Relaxed structures: Fd-3m ZnGa2O4(100) on I-42d CuAlTe2(001)

1 cell of ZnGa2O4(100) on 1 of CuAlTe2(001), with [011] along [100]; the film is strained by +2.2% and +2.2% in the plane and −2.7% along its normal. The learned potential PET-MAD placed the film on the substrate, for up to three pairs of terminations. DFT then relaxed up to 6 Å on each side of the interface, with the rest of the substrate held and the rest of the film rigid, and the same atoms of each slab alone.

The interface (7 Al, 7 Cu, 18 Ga, 36 O, 14 Te and 9 Zn atoms), relaxed in r2SCAN+rVV10:
91
Lattice="6.0173 0 0 0 6.0173 0 0 0 53.76" pbc="T T F"
Te 4.414 4.869 6.761
Cu 3.63 3.642 8.759
Al 5.474 5.573 8.853
Te 4.419 1.603 10.122
Te 1.518 4.511 10.08
Al 0.026 3.001 11.627
Cu 2.993 6.016 11.579
Te 1.504 1.451 13.109
Te 4.513 4.566 13.109
Cu 0 0 14.604
Al 3.009 3.009 14.604
Te 4.566 1.504 16.099
Te 1.451 4.513 16.099
Al 3.009 0 17.594
Cu 0 3.009 17.594
Te 1.504 1.558 19.089
Te 4.513 4.459 19.089
Al 0 0 20.584
Cu 3.009 3.009 20.584
Te 4.459 1.504 22.079
Te 1.558 4.513 22.079
Cu 2.869 0.145 23.629
Al 0.032 2.971 23.617
Cu 0.528 5.697 24.411
Te 4.442 4.447 25.052
Te 1.645 1.795 25.21
Te 1.715 5.01 27.44
Al 5.289 3.885 27.553
Ga 5.999 0.673 28.404
O 5.126 2.323 28.359
O 4.749 5.249 28.544
Zn 1.681 3.973 29.739
O 0.065 0.776 30.333
O 3.425 0.813 30.488
Ga 4.69 2.237 30.472
Ga 4.599 5.328 30.486
O 3.368 3.747 30.579
O 0.002 3.767 30.606
Zn 1.75 0.793 31.479
O 4.715 2.439 32.469
Ga 0.17 3.783 32.539
O 4.695 5.122 32.455
O 1.692 2.441 32.586
Ga 3.214 3.76 32.551
O 1.695 5.12 32.564
Zn 4.694 0.771 33.526
Ga 1.687 2.276 34.544
O 0.347 3.777 34.482
O 3.031 3.786 34.483
Ga 1.688 5.284 34.544
O 0.345 0.768 34.608
O 3.03 0.778 34.609
Zn 4.698 3.78 35.557
O 1.683 2.113 36.506
O 1.692 5.446 36.506
Ga 0.184 0.771 36.569
Ga 3.193 0.773 36.57
O 4.692 2.113 36.63
O 4.701 5.445 36.632
Zn 1.687 3.779 37.581
O 0.023 0.778 38.531
O 3.355 0.768 38.53
Ga 4.696 2.276 38.593
Ga 4.696 5.285 38.593
O 0.021 3.787 38.657
O 3.354 3.776 38.657
Zn 1.689 0.772 39.605
O 4.701 2.438 40.555
Ga 0.184 3.781 40.619
Ga 3.193 3.78 40.618
O 4.691 5.122 40.555
O 1.693 2.437 40.68
O 1.684 5.122 40.679
Zn 4.623 0.772 41.621
O 0.345 0.803 42.58
Ga 1.715 2.274 42.638
O 0.359 3.761 42.577
O 3.022 3.776 42.584
Ga 1.701 5.3 42.634
O 3 0.781 42.768
Zn 4.688 3.653 43.628
Ga 0.053 0.799 44.448
O 4.756 5.384 44.624
O 1.552 5.49 44.573
O 4.659 2.017 44.711
O 1.59 2.127 44.686
Ga 3.144 0.785 44.863
Zn 1.124 3.818 45.557
Ga 4.647 5.117 46.546
O 3.265 0.167 46.654
O 0.002 4.17 47.001

The strained slab of Fd-3m ZnGa2O4(100) alone (18 Ga, 36 O and 9 Zn atoms), relaxed in r2SCAN+rVV10:
63
Lattice="6.0173 0 0 0 6.0173 0 0 0 32" pbc="T T F"
O 1.308 2.068 6.591
O 5.253 5.375 6.929
Ga 0.326 0.719 7.028
Zn 1.649 3.187 8.038
Ga 4.664 5.238 8.722
O 3.443 0.744 8.88
O 3.332 3.686 8.906
O 0.074 0.838 8.951
O 5.992 3.648 9.007
Ga 4.663 2.151 9.14
Zn 1.8 0.767 9.95
O 4.679 5.097 10.813
Ga 0.162 3.799 10.945
Ga 3.184 3.81 10.948
O 4.661 2.445 11.004
O 1.696 2.456 11.007
O 1.682 5.12 10.998
Zn 4.685 0.706 11.959
O 0.337 3.783 12.903
O 3.021 3.792 12.904
O 0.335 0.774 13.03
O 3.02 0.784 13.03
Ga 1.677 2.282 12.966
Ga 1.678 5.29 12.966
Zn 4.688 3.786 13.978
O 1.673 2.119 14.928
O 1.682 5.452 14.928
Ga 0.174 0.777 14.991
Ga 3.183 0.778 14.992
O 4.682 2.119 15.052
O 4.691 5.451 15.053
Zn 1.677 3.785 16.003
O 0.013 0.784 16.953
O 3.345 0.774 16.952
Ga 4.686 2.282 17.015
Ga 4.686 5.29 17.015
O 0.011 3.793 17.079
O 3.344 3.782 17.078
Zn 1.679 0.777 18.027
O 4.691 2.444 18.977
Ga 0.174 3.787 19.041
Ga 3.183 3.786 19.04
O 4.681 5.128 18.977
O 1.683 2.443 19.102
O 1.674 5.128 19.101
Zn 4.612 0.778 20.043
O 0.335 0.809 21.002
O 0.349 3.767 20.998
O 3.012 3.782 21.006
Ga 1.705 2.28 21.06
Ga 1.69 5.306 21.056
O 2.99 0.787 21.19
Zn 4.678 3.659 22.05
Ga 0.042 0.805 22.87
O 4.746 5.39 23.046
O 1.542 5.496 22.995
O 4.649 2.023 23.133
O 1.58 2.133 23.108
Ga 3.134 0.791 23.285
Zn 1.114 3.824 23.978
Ga 4.637 5.122 24.968
O 3.255 0.173 25.076
O 6.01 4.176 25.422

The interface (7 Al, 7 Cu, 18 Ga, 36 O, 14 Te and 9 Zn atoms), relaxed in r2SCAN+rVV10:
91
Lattice="6.0173 0 0 0 6.0173 0 0 0 53.76" pbc="T T F"
Te 4.414 4.869 6.713
Cu 3.63 3.642 8.711
Al 5.474 5.573 8.806
Te 1.518 4.511 10.033
Te 4.419 1.603 10.075
Cu 2.993 6.016 11.531
Al 0.026 3.001 11.579
Te 1.504 1.451 13.061
Te 4.513 4.566 13.061
Cu 0 0 14.556
Al 3.009 3.009 14.556
Te 4.566 1.504 16.051
Te 1.451 4.513 16.051
Al 3.009 0 17.546
Cu 0 3.009 17.546
Te 1.504 1.558 19.041
Te 4.513 4.459 19.041
Al 0 0 20.537
Cu 3.009 3.009 20.537
Te 4.459 1.504 22.032
Te 1.558 4.513 22.032
Al 0.057 2.959 23.532
Cu 2.86 0.113 23.552
Te 4.436 4.524 24.907
Te 1.742 1.801 25.127
Cu 0.264 5.954 25.664
Al 3.644 3.465 27.208
Te 1.409 4.897 27.721
O 4.019 1.973 28.143
O 4.444 4.62 28.388
Ga 3.497 0.224 28.5
Zn 4.571 3.178 29.716
O 2.991 0.343 30.388
Ga 1.478 4.785 30.464
O 0.319 0.31 30.586
O 0.226 3.199 30.664
O 2.837 3.228 30.662
Ga 1.578 1.69 30.757
Zn 4.646 0.315 31.579
O 1.563 4.645 32.5
O 1.581 1.961 32.646
Ga 0.066 3.313 32.63
Ga 3.057 3.333 32.618
O 4.57 1.977 32.677
O 4.57 4.655 32.655
Zn 1.557 0.252 33.64
Ga 4.567 1.811 34.635
O 3.227 3.312 34.573
O 5.911 3.321 34.574
Ga 4.567 4.819 34.635
O 3.225 0.303 34.699
O 5.91 0.313 34.7
Zn 1.56 3.315 35.648
O 4.562 1.648 36.597
O 4.572 4.981 36.597
Ga 0.055 0.308 36.661
Ga 3.064 0.307 36.66
O 1.555 1.648 36.722
O 1.564 4.98 36.723
Zn 4.567 3.315 37.672
O 0.218 0.303 38.622
O 2.903 0.313 38.623
Ga 1.559 1.811 38.684
O 0.216 3.312 38.748
O 2.901 3.322 38.749
Ga 1.558 4.82 38.684
Zn 4.569 0.307 39.697
O 1.563 1.973 40.646
O 1.554 4.657 40.646
Ga 0.055 3.315 40.709
Ga 3.064 3.316 40.71
O 4.572 1.972 40.772
O 4.563 4.657 40.77
Zn 1.559 0.307 41.673
O 3.223 0.305 42.738
O 5.913 0.304 42.741
Ga 4.569 1.812 42.735
O 3.227 3.314 42.682
O 5.91 3.314 42.682
Ga 4.568 4.822 42.728
Zn 1.56 3.253 43.745
Ga 0.102 0.311 44.665
Ga 3.015 0.312 44.662
O 4.57 1.606 44.72
O 4.568 5.064 44.689
O 1.558 1.557 44.825
O 1.56 4.983 44.916
Zn 4.572 3.324 45.852
Ga 1.563 3.742 46.625
O 3.182 3.53 47.045
O 5.958 3.545 47.048

The strained slab of Fd-3m ZnGa2O4(100) alone (18 Ga, 36 O and 9 Zn atoms), relaxed in r2SCAN+rVV10:
63
Lattice="6.0173 0 0 0 6.0173 0 0 0 32" pbc="T T F"
O 4.818 1.782 6.737
O 3.785 4.673 6.661
Ga 4.081 0.288 7.06
Zn 4.527 3.325 7.719
O 0.322 0.276 8.844
O 2.905 0.372 8.752
O 0.245 3.347 8.914
Ga 1.503 1.778 8.989
O 2.822 3.298 8.961
Ga 1.601 4.87 8.96
Zn 4.645 0.332 9.897
O 1.539 1.99 10.909
Ga 3.061 3.316 10.91
Ga 0.047 3.353 10.898
O 1.577 4.67 10.895
O 4.572 1.992 10.967
O 4.565 4.678 10.963
Zn 1.558 0.317 11.953
Ga 4.567 1.828 12.933
O 3.227 3.329 12.87
O 5.911 3.338 12.871
Ga 4.568 4.837 12.933
O 3.225 0.32 12.997
O 5.91 0.33 12.997
Zn 1.561 3.332 13.945
O 4.562 1.665 14.895
O 4.572 4.998 14.895
Ga 0.055 0.325 14.959
Ga 3.064 0.324 14.958
O 1.555 1.665 15.019
O 1.564 4.997 15.02
Zn 4.567 3.332 15.97
O 0.218 0.32 16.919
O 2.903 0.33 16.92
Ga 1.559 1.828 16.982
O 0.217 3.329 17.046
O 2.901 3.339 17.046
Ga 1.558 4.837 16.982
Zn 4.569 0.324 17.994
O 1.563 1.99 18.944
O 1.554 4.674 18.944
Ga 0.055 3.332 19.007
Ga 3.064 3.333 19.008
O 4.573 1.989 19.069
O 4.563 4.674 19.068
Zn 1.559 0.324 19.97
O 3.223 0.322 21.036
O 5.913 0.321 21.038
Ga 4.569 1.829 21.032
O 3.227 3.331 20.979
O 5.91 3.331 20.98
Ga 4.568 4.839 21.026
Zn 1.56 3.27 22.043
Ga 0.103 0.329 22.963
Ga 3.015 0.33 22.96
O 4.57 1.623 23.017
O 4.568 5.081 22.986
O 1.558 1.574 23.122
O 1.56 5 23.214
Zn 4.572 3.341 24.149
Ga 1.563 3.759 24.922
O 3.183 3.547 25.343
O 5.958 3.562 25.345
